Relaxed structures: amorphous W53Ca32B15

A learned potential made each cell by melting and quenching, and DFT then relaxed it at 0 K.

A cell of the glass, with its volume free (B14Ca31W51), relaxed in r2SCAN:
96
Lattice="12.9094 0 0 0 12.9094 0 0 0 12.9094" pbc="T T T"
Ca 1.845 1.825 0.399
Ca 3.528 6.632 0.635
Ca 2.415 11.222 0.635
W 5.021 9.589 0.813
B 7.079 10.47 0.753
Ca 11.242 2.272 1.034
W 6.874 7.951 1.103
Ca 0.233 8.546 1.414
Ca 9.477 9.765 1.832
Ca 10.452 6.401 1.895
Ca 12.342 11.973 1.99
Ca 5.132 0.093 2.108
Ca 7.286 5.123 2.359
Ca 4.028 3.687 2.476
W 6.546 10.23 2.935
Ca 8.604 0.168 2.958
Ca 0.553 4.666 2.976
W 3.706 9.728 3.096
W 5.287 7.607 3.202
W 2.096 7.673 3.485
W 1.321 1.51 3.641
B 3.633 5.991 3.626
B 1.469 10.089 3.612
B 12.902 7.126 3.846
W 2.644 12.176 3.844
W 7.742 8.078 4.021
B 4.82 11.293 4.026
Ca 9.93 3.441 4.288
B 9.51 6.795 4.26
W 11.74 0.904 4.38
B 6.339 11.864 4.418
W 10.765 11.114 4.814
W 12.803 9.07 4.918
W 0.398 11.853 4.974
W 3.435 1.98 5.067
W 8.177 10.727 5.078
Ca 6.459 2.626 5.202
W 2.641 4.523 5.24
W 5.146 5.379 5.239
W 11.432 6.295 5.164
B 6.217 7.408 5.432
W 3.818 7.523 5.375
W 9.983 8.546 5.537
W 5.451 9.671 5.597
B 0.321 4.717 5.73
W 2.517 10.037 5.664
W 4.599 12.546 5.749
W 1.238 6.758 5.916
W 9.754 0.23 6.045
W 0.592 2.347 6.023
W 7.226 0.057 6.132
B 11.324 1.829 6.402
Ca 8.384 5.789 6.436
W 2.139 0.005 6.788
W 11.492 3.967 6.802
B 1.073 8.723 6.905
W 7.618 8.777 6.891
B 12.405 6.004 7.18
W 12.234 12.84 7.213
W 11.871 8.148 7.343
W 2.856 2.649 7.446
W 10.471 10.579 7.443
W 3.366 5.467 7.544
W 5.597 7.059 7.531
W 0.581 10.651 7.673
W 6.563 11.16 7.695
W 3.163 8.493 7.803
W 0.952 4.515 7.883
B 9.615 8.454 7.992
W 3.73 11.063 7.961
Ca 9.035 2.387 8.165
W 9.008 12.356 8.437
Ca 5.355 1.021 8.549
W 1.006 7.051 8.657
Ca 6.165 4.468 9.067
Ca 10.591 5.819 9.085
W 5.58 9.211 9.088
W 8.408 10.078 9.355
Ca 12.196 2.365 9.483
W 7.891 7.476 9.476
W 3.644 6.822 9.711
Ca 2.067 0.215 9.845
B 5.832 6.933 9.794
Ca 11.694 11.957 10.314
Ca 2.952 3.874 10.45
Ca 11.086 8.733 10.491
Ca 2.052 9.444 10.579
Ca 5.292 11.556 11.152
W 4.964 8.346 11.481
Ca 0.144 5.65 11.662
W 7.377 9.328 11.743
Ca 8.984 4.186 11.779
W 6.517 6.301 11.865
W 8.778 7.252 11.934
Ca 8.598 12.452 11.913
Ca 5.838 2.641 12.319

A cell of the glass, with its volume free (B16Ca32W54), relaxed in r2SCAN:
102
Lattice="13.3132 0 0 0 13.3132 0 0 0 13.3132" pbc="T T T"
W 0.87 10.319 0.183
W 1.975 6.197 0.314
Ca 11.966 2.796 0.442
Ca 5.598 3.514 0.419
B 1.931 12.302 0.392
B 3.417 2.063 0.502
B 11.171 8.133 0.499
Ca 9.182 0.351 0.663
W 2.776 8.631 0.691
W 1.985 3.648 0.808
W 9.019 8.218 0.802
W 11.556 10.399 0.866
Ca 6.203 11.362 0.938
W 13.276 7.856 1.003
W 3.913 0.047 1.067
W 4.369 6.219 1.192
W 1.461 1.084 1.319
B 8.823 6.074 1.289
W 10.989 6.105 1.374
B 6.971 8.931 1.819
W 9.185 10.598 2.016
W 6.848 6.549 2.1
W 3.07 10.955 2.077
B 12.739 0.825 2.164
W 0.152 5.314 2.174
W 0.508 12.048 2.165
Ca 8.813 3.646 2.378
W 4.784 8.582 2.383
W 11.32 12.453 2.744
B 11.593 3.904 2.768
W 11.026 8.825 2.76
W 5.813 1.669 2.889
W 2.14 7.31 2.9
B 8.282 8.605 2.894
W 3.285 2.109 3.015
W 2.859 4.775 3.034
W 0.51 9.545 2.978
W 0.389 2.868 3.064
B 2.518 13.153 3.068
W 5.522 4.368 3.215
B 4.688 6.532 3.401
W 9.323 6.722 3.409
W 11.295 1.729 3.518
B 11.112 5.373 3.474
W 4.733 12.752 3.588
W 7.258 10.492 3.736
B 2.747 9.381 3.829
Ca 8.273 0.238 3.927
W 12.649 7.093 3.93
W 0.541 0.49 4.201
W 6.543 7.912 4.439
W 4.818 10.149 4.534
W 2.125 11.432 4.602
W 7.664 5.164 4.809
W 10.13 11.377 4.779
W 12.392 4.338 4.871
W 9.24 8.997 4.893
W 12.761 11.405 4.944
W 3.627 7.647 5.038
W 1.309 5.655 5.056
W 6.791 2.778 5.178
B 6.215 11.9 5.156
W 3.043 0.586 5.346
B 12.729 2.136 5.402
W 1.666 3.002 5.387
W 4.29 3.135 5.417
W 1.14 8.661 5.407
W 5.267 5.601 5.473
W 11.831 8.975 5.508
W 11.347 0.213 5.629
W 10.615 6.259 5.632
W 5.618 0.625 5.797
B 3.113 9.766 5.823
Ca 9.883 3.142 6.231
W 8.166 7.043 6.399
W 4.301 11.813 6.491
B 10.186 8.119 6.778
Ca 7.478 10.27 6.862
Ca 0.588 0.331 7.433
Ca 8.266 0.276 7.367
Ca 2.901 5.298 7.678
Ca 4.973 8.261 7.673
Ca 12.799 7.093 7.763
Ca 12.928 3.556 7.928
Ca 11.039 10.865 7.857
Ca 1.69 10.398 7.978
Ca 6.843 4.358 8.077
Ca 4.008 1.678 8.298
Ca 9.201 7.504 9.266
Ca 5.577 11.722 9.354
Ca 10.079 1.88 10.306
Ca 2.167 7.992 10.917
Ca 3.682 4.749 11.307
Ca 12.036 8.915 11.395
Ca 2.227 1.339 11.581
Ca 8.917 10.712 11.744
Ca 6.094 0.969 11.773
Ca 12.929 5.375 11.806
Ca 3.425 11.159 11.936
Ca 8.719 5.213 12.233
Ca 12.657 12.744 12.415
Ca 6.012 8.064 12.514

A cell of the glass, with its volume free (B14Ca32W52), relaxed in r2SCAN:
98
Lattice="13.1167 0 0 0 13.1167 0 0 0 13.1167" pbc="T T T"
Ca 4.668 6.33 0.456
Ca 4.887 2.855 0.742
B 10.487 12.658 0.806
Ca 8.473 1.455 0.911
Ca 1.279 4.704 1.158
Ca 3.139 10.63 1.407
Ca 11.207 3.086 2.288
Ca 6.921 11.58 2.299
Ca 7.68 4.705 2.477
Ca 0.17 0.001 2.564
Ca 9.605 9.434 2.61
W 10.193 13.016 2.993
Ca 6.174 8.045 3.305
Ca 0.102 8.994 3.306
Ca 10.787 6.281 3.678
Ca 6.791 1.615 3.781
B 9.505 1.784 3.756
Ca 3.627 1.107 4.416
B 9.416 11.368 4.52
Ca 0.721 4.144 4.794
W 7.797 10.06 4.84
Ca 4.314 4.921 4.926
B 8.784 7.991 4.895
W 11.419 11.948 5.058
W 11.404 1.505 5.236
W 7.784 6.055 5.329
W 9.105 3.268 5.364
Ca 4.762 10.734 5.405
W 10.535 9.348 5.509
Ca 1.398 11.35 5.55
W 9.053 0.387 5.603
W 0.996 1.252 5.697
B 7.367 1.765 6.121
W 6.779 3.919 6.363
W 10.003 6.711 6.502
B 12.589 13.075 6.605
B 6.983 10.53 6.695
W 11.548 4.506 6.792
B 4.648 12.961 6.758
Ca 0.128 7.343 6.879
W 6.836 12.792 6.898
W 7.965 8.557 7.021
B 10.413 2.554 7.062
W 9.216 11.19 7.051
W 5.327 2.002 7.349
W 2.498 3.061 7.373
W 12.081 10.921 7.421
W 2.818 0.543 7.522
W 12.739 2.156 7.562
W 10.68 0.301 7.801
Ca 4.611 7.79 7.799
W 9.058 4.559 7.853
W 8.417 1.893 8.043
W 7.028 6.145 7.954
W 10.459 8.889 8.088
W 4.822 4.588 8.31
B 9.087 7.023 8.56
Ca 2.578 10.435 8.551
W 0.412 12.74 8.609
W 6.645 10.43 8.754
W 5.045 12.522 8.922
W 2.454 5.114 8.957
B 6.464 1.082 9.075
W 13.109 4.623 9.083
W 11.106 6.255 9.155
W 10.843 3.114 9.265
B 8.813 10.175 9.332
W 8.31 12.486 9.298
W 6.793 3.459 9.437
W 1.414 2.189 9.6
W 10.733 11.287 9.748
B 9.737 1.204 9.84
W 7.555 8.156 9.801
W 4.085 2.043 9.935
Ca 12.934 8.931 9.86
W 2.851 12.926 10.116
W 8.814 5.476 10.348
W 12.027 0.972 10.373
W 6.094 6.226 10.515
W 10.059 8.355 10.522
W 7.761 1.41 10.963
W 4.531 4.366 11.019
W 1.956 4.109 11.245
Ca 4.791 9.518 11.219
Ca 2.074 7.077 11.317
B 5.814 2.595 11.38
W 12.573 3.338 11.498
W 9.821 2.856 11.656
Ca 0.554 11.753 11.704
W 10.01 13.015 11.732
Ca 8.085 10.67 11.902
W 7.33 4.099 11.97
Ca 5.329 12.965 12.077
Ca 11.427 6.094 12.459
Ca 1.867 1.456 12.716
Ca 8.093 7.272 12.908
W 11.648 1.253 13.029
Ca 11.336 10.174 13.078

A cell of the glass, with its volume free (B16Ca32W54), relaxed in r2SCAN:
102
Lattice="13.3073 0 0 0 13.3073 0 0 0 13.3073" pbc="T T T"
W 5.609 11.111 0.02
W 8.212 6.966 0.104
W 3.615 7.006 0.229
W 7.729 9.602 0.251
Ca 4.22 3.707 0.417
W 0.875 10.674 0.522
Ca 3.458 13.179 0.802
Ca 7.868 3.642 0.872
W 12.721 8.259 1.047
Ca 10.782 10.906 1.248
Ca 11.083 5.781 1.353
B 1.483 6.939 1.434
W 5.858 6.121 1.534
W 5.191 8.75 1.677
Ca 8.041 13.089 1.694
B 7.312 7.651 1.969
B 3.88 10.589 1.951
W 2.18 8.966 2.118
Ca 11.506 2.231 2.256
B 0.022 10.054 2.487
W 6.069 10.997 2.628
W 3.505 6.673 2.847
W 8.118 9.375 2.983
W 0.385 7.026 3.392
W 11.62 8.661 3.379
Ca 1.904 11.966 3.543
Ca 1.778 4.107 3.622
Ca 8.915 6.14 3.709
Ca 11.683 12.063 3.864
W 6.121 7.548 3.955
Ca 5.553 4.247 4.093
W 4.149 9.469 4.054
Ca 5.203 0.286 4.269
B 2.332 8.113 4.331
B 9.854 9.915 4.262
B 6.481 9.816 4.495
W 0.519 9.482 4.65
Ca 8.812 2.335 4.891
B 10 8.256 4.868
Ca 8.273 11.814 5.215
Ca 11.914 4.639 5.416
W 3.911 6.783 5.432
W 12.057 7.563 5.701
Ca 0.086 1.208 5.837
W 8.051 8.79 5.774
W 1.289 6.864 5.926
W 7.015 6.246 6.063
W 11.071 9.96 6.067
W 5.475 10.725 6.204
W 13.202 11.432 6.248
W 2.818 9.278 6.425
Ca 3.73 2.792 6.783
W 9.836 7.014 6.885
W 5.425 8.283 6.895
B 2.844 5.47 6.96
Ca 2.734 12.326 7.233
W 0.333 9.269 7.444
Ca 10.472 12.833 7.625
B 1.315 5.589 7.809
W 5.037 5.739 7.843
Ca 8.609 4.18 8.138
W 9.522 9.329 8.109
W 12.769 6.835 8.184
W 2.782 7.417 8.305
W 7.076 10.052 8.346
Ca 6.338 13.128 8.3
W 7.683 7.206 8.379
Ca 13.021 3.421 8.742
B 2.247 9.69 8.715
W 4.419 10.121 8.716
W 2.841 4.451 8.939
W 10.389 6.582 9.451
Ca 13.251 11.814 9.484
B 6.296 5.811 9.738
W 5.598 7.996 9.733
Ca 5.71 3.29 9.987
W 0.527 8.773 10.017
B 12.262 5.564 10.071
W 11.197 9.037 10.07
W 1.158 6.008 10.159
W 4.082 5.84 10.634
Ca 2.379 2.077 10.81
W 8.237 6.294 10.839
W 3.05 8.474 10.76
W 8.436 8.837 10.772
W 6.576 10.714 10.862
Ca 3.198 11.935 10.879
B 4.695 9.865 11.132
Ca 9.597 11.721 11.179
Ca 10.495 3.936 11.499
W 12.111 7.087 11.621
B 1.438 9.995 11.737
B 2.433 6.337 11.871
Ca 6.476 0.589 11.992
W 12.481 10.021 12.087
W 6.161 5.653 12.196
W 5.771 8.22 12.361
W 1.19 7.927 12.652
Ca 12.91 0.178 12.824
W 10.274 8.516 12.764
W 3.333 9.799 13.098
Ca 0.684 4.764 13.186

A cell of the glass, with its volume free (B14Ca32W52), relaxed in r2SCAN:
98
Lattice="13.4147 0 0 0 13.4147 0 0 0 13.4147" pbc="T T T"
Ca 8.804 3.047 0.628
B 7.638 9.726 0.837
W 11.512 11.048 0.835
W 4.613 13.289 0.835
W 10.796 0.181 0.868
Ca 0.824 5.853 1
W 13.348 13.29 1.21
W 12.479 8.597 1.33
W 3.8 10.398 1.442
W 1.773 8.766 1.453
W 9.766 8.479 1.586
W 2.345 12.499 1.634
W 6.307 11.575 1.695
Ca 12.423 2.705 1.863
W 8.507 0.006 2.106
Ca 2.624 2.104 2.327
W 0.259 10.911 2.526
B 10.246 12.101 2.523
W 8.685 10.587 2.634
Ca 6.292 8.5 2.727
Ca 10.796 5.66 2.851
Ca 6.11 1.724 2.953
B 11.546 8.056 3.336
B 4.957 10.65 3.318
W 4.159 12.733 3.546
W 11.259 10.339 3.618
W 11.95 13.011 3.572
W 0.333 8.465 3.699
W 2.679 10.285 3.788
Ca 3.424 7.17 3.874
W 9.454 8.025 4.113
W 6.726 12.125 4.21
W 1.277 12.924 4.155
Ca 9.764 2.166 4.253
Ca 7.306 5.379 4.317
W 9.307 12.331 4.693
Ca 0.155 2.205 5.15
W 7.878 9.789 5.139
Ca 0.449 5.685 5.221
W 5.131 10.262 5.439
W 13.371 10.891 5.38
B 11.025 0.261 5.522
B 11.343 11.907 5.511
W 3.099 0.618 5.684
Ca 4.095 3.575 5.679
W 11.796 8.18 5.669
B 12.749 13.143 5.723
B 3.401 9.14 5.883
W 1.312 8.764 6.069
W 10.188 10.11 6.238
W 2.85 11.517 6.158
W 8.78 7.295 6.423
W 6.4 8.145 6.37
W 5.27 12.697 6.357
Ca 7.324 1.432 6.685
Ca 10.678 5.033 6.928
W 7.619 11.5 7.08
W 0.995 13.236 7.132
B 13.071 9.524 7.328
W 9.775 12.891 7.34
B 8.293 9.248 7.435
Ca 3.568 6.933 7.507
W 12.117 11.755 7.705
Ca 11.764 1.616 7.934
Ca 6.864 5.151 7.913
B 11.539 9.285 7.893
W 1.366 10.678 8.166
W 10.014 7.966 8.517
Ca 4.495 10.067 8.476
Ca 1.669 2.86 8.627
Ca 13.331 7.266 8.756
W 9.781 10.489 8.864
Ca 3.628 13.244 9
Ca 7.044 8.219 9.619
W 12.583 10.211 9.739
W 0.187 12.938 9.685
Ca 8.919 2.738 9.984
Ca 7.533 12.703 10.054
W 10.787 12.837 10.082
B 9.376 8.778 10.405
W 1.507 10.953 10.722
W 10.571 10.355 11.485
Ca 12.239 2.073 11.757
Ca 10.812 6.683 11.806
Ca 2.733 8.181 11.848
Ca 5.435 2.561 12.066
W 12.725 12.264 12.058
Ca 2.102 0.563 12.212
W 9.402 0.715 12.162
W 12.944 9.247 12.157
Ca 5.552 10.685 12.274
B 10.517 12.305 12.412
W 8.67 8.994 12.488
B 10.925 8.941 13.175
W 7.094 0.183 13.33
Ca 7.048 6.625 13.286
W 8.637 11.532 13.344
W 1.088 10.781 13.393

A cell of the glass, with its volume free (B16Ca32W54), relaxed in r2SCAN:
102
Lattice="13.3294 0 0 0 13.3294 0 0 0 13.3294" pbc="T T T"
Ca 1.909 5.992 0.033
Ca 5.775 6.121 0.045
W 12.304 0.671 0.538
Ca 9.236 1.755 0.753
W 11.356 11.62 0.814
W 2.771 0.549 1.171
B 6.891 11.413 1.248
W 2.143 3.14 1.443
W 8.712 10.083 1.374
W 5.231 9.877 1.451
W 3.132 11.409 1.645
W 1.784 9.201 1.754
W 8.475 5.547 1.892
W 12.931 3.979 1.993
W 11.495 9.108 1.987
W 0.374 11.696 1.955
W 11.178 6.292 2.123
B 9.541 7.847 2.147
W 7.318 8.081 2.189
B 11.547 2.162 2.307
W 6.232 3.863 2.302
W 5.403 12.811 2.313
W 0.502 1.312 2.449
W 3.782 4.986 2.376
W 3.797 7.648 2.37
W 8.388 12.623 2.398
B 8.378 3.23 2.604
B 1.485 5.073 2.592
W 0.431 7.09 2.563
B 10.164 11.196 2.688
W 11.227 13.308 2.855
W 4.293 2.051 3.03
W 10.412 4.022 3.138
W 7.021 1.434 3.337
B 0.12 9.203 3.331
B 5.498 8.67 3.414
W 6.033 6.285 3.566
W 6.938 10.679 3.551
W 2.665 0.127 3.832
W 9.347 9.414 3.943
W 1.895 3.259 3.967
W 4.213 10.514 4.024
W 11.958 10.722 3.956
W 9.57 1.683 4.099
W 8.912 6.599 4.202
W 1.43 10.968 4.203
W 12.96 5.105 4.291
W 7.762 4.147 4.441
W 11.615 7.869 4.354
W 2.182 8.535 4.385
W 12.376 2.374 4.508
B 5.865 2.81 4.513
B 10.919 5.81 4.565
W 2.257 5.969 4.64
W 13.29 13.076 4.645
W 4.529 4.453 4.771
W 9.891 12.107 4.811
W 4.976 12.831 4.818
B 1.134 1.506 4.936
B 0.396 7.203 4.97
W 6.919 8.524 5.129
W 7.487 12.88 5.14
W 4.463 7.538 5.304
B 11.278 0.546 5.489
W 10.138 4.06 5.7
B 6.009 10.866 5.666
W 0.032 9.35 5.851
B 10.751 2.012 6.172
Ca 3.811 1.936 6.324
W 8.182 10.609 6.28
B 3.728 5.78 6.404
W 10.736 9.768 6.422
W 9.034 7.931 6.454
W 12.407 11.652 6.539
Ca 7.515 2.246 6.776
Ca 6.676 5.763 6.773
Ca 2.543 11.578 6.919
Ca 1.293 4.239 7.039
Ca 11.789 6.636 7.113
Ca 13.249 1.092 7.529
Ca 2.216 7.722 7.599
Ca 9.789 13.089 7.754
Ca 5.883 8.906 8.114
Ca 6.157 12.404 8.145
Ca 10.793 3.304 8.797
Ca 13.045 10.074 9.123
Ca 9.391 9.727 9.32
Ca 4.098 5.142 9.442
Ca 8.589 6.138 9.695
Ca 3.21 1.072 9.903
Ca 13.211 6.1 10.301
Ca 11.616 0.065 10.904
Ca 0.751 2.641 12.002
Ca 3.259 9.033 12.124
Ca 6.786 9.154 12.115
Ca 8.681 12.078 12.322
Ca 1.259 12.157 12.32
Ca 5.035 12.283 12.528
Ca 12.961 9.018 12.71
Ca 10.926 4.37 12.899
Ca 9.725 7.712 12.879
Ca 4.942 2.579 13.15
